Relaxed structures from a DFT study of the aqueous cleavage of the B-O bond of [BF(OH)2-OH]⁻ by HF; 3 further explicit waters

They can include metastable forms and fragments. Learned potentials proposed many of the starting structures.

The reactants' complex (1 B, 2 F, 10 H and 6 O atoms, charge -1, singlet), relaxed in B3LYP-D4 in a continuum of water:
19
pbc="F F F"
O 0.709 0.555 -1.086
B -0.566 0.15 -1.766
O -1.201 1.297 -2.367
F -0.181 -0.815 -2.775
O -1.439 -0.475 -0.782
F 0.572 2.324 0.454
O 0.532 -1.202 2.609
O -1.203 0.689 1.689
O 1.893 -1.442 0.258
H 0.639 1.456 -0.324
H -0.654 1.676 -3.07
H -2.325 -0.623 -1.143
H -0.591 1.404 1.405
H 1.432 -1.412 1.136
H 1.07 -0.817 3.318
H -1.405 0.24 0.831
H -0.109 -0.487 2.35
H 1.157 -0.207 -0.623
H 1.67 -2.309 -0.115

The products' complex (1 B, 2 F, 10 H and 6 O atoms, charge -1, singlet), relaxed in B3LYP-D4 in a continuum of water:
19
pbc="F F F"
O -0.753 -1.631 -1.029
B 0.371 -2.081 -0.229
O 0.26 -1.628 1.141
F 0.482 -3.513 -0.305
O -1.153 1.084 -1.372
F 1.622 -1.563 -0.743
O 1.618 1.249 -1.096
O 0.92 0.992 1.658
O -1.612 1.963 1.263
H -0.763 -2.056 -1.899
H 0.65 1.311 -1.282
H -0.61 -1.833 1.512
H 0.697 0.036 1.533
H -1.066 0.108 -1.242
H -1.41 1.429 -0.488
H -1.615 2.927 1.367
H 1.284 1.242 0.781
H -0.691 1.68 1.498
H 1.77 0.285 -1.069

An intermediate (1 B, 2 F, 10 H and 6 O atoms, charge -1, singlet), relaxed in B3LYP-D4 in a continuum of water:
19
pbc="F F F"
O -1.439 1.608 1.791
B -0.233 1.544 2.399
O 0.951 1.13 1.898
F -0.209 1.96 3.701
O 2.944 1.004 -2.254
F 1.098 0.303 -0.518
O 0.573 -2.252 -0.224
O -2.149 -1.957 -0.429
O -1.493 0.745 -0.722
H -1.47 1.289 0.842
H 0.971 0.823 0.944
H 2.511 1.006 -3.12
H 2.232 0.742 -1.616
H 0.828 -1.296 -0.316
H 0.871 -2.511 0.661
H -1.183 -2.165 -0.349
H -2.438 -2.409 -1.235
H -0.514 0.608 -0.781
H -1.85 -0.172 -0.673
